Relaxed surfaces of La3BiO4Se3 (Amm2)

Miller indices refer to the conventional cell with roughly a = 8.5 Å, b = 4.1 Å, c = 13.2 Å. A slab's termination, or an adsorbate's site, needn't be the most stable one. Unless it was free, the lattice is the bulk crystal's, which may come from another functional.

A (101) slab (3 Bi, 9 La, 12 O and 9 Se atoms), relaxed in r2SCAN with the first 11 atoms held:
33
Lattice="4.0693 0 0 0 15.7525 0 0 0 25.6698" pbc="T T F"
Se 2.035 9.778 11.397
O 0 13.192 12.105
O 2.035 5.612 12.294
Bi 2.035 14.213 12.758
Se 0 0.954 12.876
La 0 6.587 12.919
La 2.035 3.399 13.276
La 0 11.164 13.45
O 0 4.422 14.048
O 2.035 12.292 14.057
Se 2.035 8.701 14.273
Se 0 3.716 8.261
O 2.035 7.542 8.723
O 0 15.575 8.862
Se 2.035 11.069 9.098
Bi 0 8.49 9.304
La 2.035 0.782 9.448
La 2.035 5.53 9.829
La 0 13.405 9.778
O 0 6.675 10.509
O 2.035 14.412 10.483
Se 0 2.896 10.595
Se 0 15.013 15.509
O 2.035 3.051 15.6
O 0 11.153 15.804
Bi 0 4.206 16.319
La 2.035 12.151 16.479
Se 2.035 6.403 16.772
La 0 9.013 16.874
La 2.035 1.195 17.055
O 0 2.184 17.505
O 2.035 10.021 17.466
Se 0 14.261 17.84

A (100) slab (4 Bi, 12 La, 16 O and 12 Se atoms), relaxed in r2SCAN with the first 28 atoms held:
44
Lattice="4.0693 0 0 0 13.2654 0 0 0 32.6308" pbc="T T F"
Se 2.035 2.508 12.068
O 0 5.472 12.068
La 2.035 6.63 12.068
Se 0 9.141 12.068
O 2.035 12.104 12.068
La 0 13.263 12.068
La 0 4.138 14.088
La 2.035 10.771 14.088
O 2.035 5.415 14.186
O 0 12.048 14.186
Se 2.035 1.863 15.07
Se 0 8.496 15.07
O 0 5.12 16.315
Bi 2.035 6.332 16.315
O 2.035 11.753 16.315
Bi 0 12.965 16.315
Se 2.035 1.863 17.561
Se 0 8.496 17.561
O 2.035 5.415 18.445
O 0 12.048 18.445
La 0 4.138 18.542
La 2.035 10.771 18.542
Se 2.035 2.508 20.563
O 0 5.472 20.563
La 2.035 6.63 20.563
Se 0 9.141 20.563
O 2.035 12.104 20.563
La 0 13.263 20.563
Bi 0 0.001 7.94
O 2.035 11.984 7.95
Se 2.035 2.01 8.546
Se 0 8.487 9.759
La 2.035 10.941 9.855
O 0 12.307 9.915
La 0 4.212 10.061
O 2.035 5.301 10.132
O 0 11.934 22.499
La 2.035 10.845 22.57
O 2.035 5.675 22.716
La 0 4.308 22.776
Se 2.035 1.854 22.872
Se 0 8.642 24.085
O 0 5.351 24.681
Bi 2.035 6.634 24.691

A (101) slab (6 Bi, 18 La, 24 O and 18 Se atoms), relaxed in r2SCAN with the first 24 atoms held:
66
Lattice="8.1385 0 0 0 15.7525 0 0 0 26.3711" pbc="T T F"
Se 2.035 9.778 11.397
Se 6.104 9.778 11.397
O 0 13.192 12.105
O 4.069 13.192 12.105
O 2.035 5.612 12.294
O 6.104 5.612 12.294
Bi 2.035 14.213 12.758
Bi 6.104 14.213 12.758
Se 0 0.954 12.876
Se 4.069 0.954 12.876
La 0 6.587 12.919
La 4.069 6.587 12.919
La 2.035 3.399 13.276
La 6.104 3.399 13.276
La 0 11.164 13.45
La 4.069 11.164 13.45
O 0 4.422 14.048
O 4.069 4.422 14.048
O 2.035 12.292 14.057
O 6.104 12.292 14.057
Se 2.035 8.701 14.273
Se 6.104 8.701 14.273
Se 0 15.363 14.974
Se 4.069 15.363 14.974
Se 6.172 11.571 8.052
Se 8.05 3.613 8.325
O 2.574 7.161 8.316
O 5.896 7.77 8.579
O 4.066 15.63 8.912
Bi 7.342 9.335 9.026
O 8.132 15.669 8.957
Bi 3.875 8.489 9.174
Se 1.926 11.074 9.274
La 6.08 0.838 9.533
La 2.048 0.82 9.575
La 4.085 13.408 9.738
La 8.107 13.462 9.735
La 1.971 5.651 9.829
La 6.138 5.751 9.885
Se 4.065 3.228 10.298
O 2.051 14.411 10.464
O 6.081 14.404 10.481
Se 8.111 2.984 10.645
O 8.112 6.574 10.552
O 4.084 6.813 10.594
O 5.967 2.983 15.615
O 2.066 3.09 15.659
O 0 11.246 15.819
O 4.065 11.242 15.812
Se 6.078 6.99 16.039
Bi 4.066 3.992 16.329
Bi 0.186 4.047 16.45
La 2.037 12.309 16.477
La 6.097 12.284 16.492
Se 2.021 6.674 16.587
La 6.088 1.022 16.967
La 0.025 9.238 16.952
La 4.037 9.241 16.959
La 2.052 0.972 17.067
O 0.016 2.096 17.371
O 4.041 2.087 17.415
O 6.097 10.178 17.53
O 2.031 10.218 17.557
Se 8.132 14.367 17.636
Se 4.071 14.351 17.705
Se 1.868 5.16 18.491

A (001) slab (4 Bi, 12 La, 16 O and 12 Se atoms), relaxed in r2SCAN with the first 14 atoms held:
44
Lattice="8.1385 0 0 0 8.4954 0 0 0 28.9054" pbc="T T F"
Bi 0 4.248 12.289
Bi 4.069 4.248 12.289
La 0 0 12.587
La 4.069 0 12.587
Se 2.035 3.002 14.453
Se 6.104 3.002 14.453
Se 2.035 5.493 14.453
Se 6.104 5.493 14.453
Se 2.035 0 15.097
Se 6.104 0 15.097
La 0 2.021 16.727
La 4.069 2.021 16.727
La 0 6.475 16.727
La 4.069 6.475 16.727
Se -0.001 2.194 7.708
Se 4.069 6.301 7.708
Se 4.069 0.012 8.574
Se -0.001 8.483 8.574
La 1.981 1.975 10.107
La 6.156 1.975 10.107
La 2.087 6.521 10.107
La 6.05 6.52 10.107
O 2.032 4.248 10.994
O 6.101 4.247 10.994
O 4.069 2.125 11.244
O -0.001 6.37 11.244
O 8.137 2.113 11.377
O 4.068 6.382 11.377
O 2.034 0.001 11.457
O 6.103 -0.001 11.457
O 8.019 4.208 17.723
O 3.95 4.287 17.723
O 2.049 1.974 17.865
O 6.118 6.522 17.865
O 4.061 0.04 18.005
O 6.041 2.096 18.04
O 1.972 6.4 18.04
O 8.13 8.456 18.005
La 1.985 0.143 19.171
Bi 6.598 3.79 19.234
Bi 2.529 4.705 19.234
La 6.055 8.352 19.171
Se 7.943 2.026 20.773
Se 3.874 6.469 20.773

A (013) slab (4 Bi, 12 La, 16 O and 12 Se atoms), relaxed in r2SCAN with the first 22 atoms held:
44
Lattice="8.4954 0 0 0 9.0139 0 0 0 26.1581" pbc="T T F"
O 2.118 2.904 10.814
O 6.377 2.904 10.814
Bi 4.248 2.229 11.435
La 2.021 5.222 11.446
La 6.475 5.222 11.446
Se 3.002 8.273 11.403
Se 5.493 8.273 11.403
La 0 2.01 11.637
Se 0 7.799 11.84
O 4.248 4.499 12.112
O 0 4.241 12.349
O 2.118 5.66 13.809
O 6.377 5.66 13.809
Se 3.002 2.015 14.398
Se 5.493 2.015 14.398
Bi 4.248 4.985 14.43
La 2.021 7.977 14.441
La 6.475 7.977 14.441
La 0 4.766 14.631
Se 0 1.541 14.834
O 4.248 7.254 15.106
O 0 6.996 15.344
O 2.059 0.198 7.971
O 6.437 0.198 7.971
Se 3.026 5.496 8.344
Se 5.469 5.496 8.344
La 2.02 2.488 8.542
La 6.476 2.488 8.542
La 0 8.29 8.619
Bi 4.248 8.53 8.655
Se 0 4.94 8.891
O 4.248 1.74 9.14
O 0 1.505 9.334
O 2.1 8.378 16.771
O 6.396 8.378 16.771
Se 3.007 4.766 17.291
Se 5.488 4.766 17.291
Bi 4.248 7.787 17.326
La 1.979 1.731 17.404
La 6.516 1.731 17.404
La 0 7.501 17.571
Se 0 4.164 17.727
O 4.248 0.927 17.78
O 0 0.69 18.195
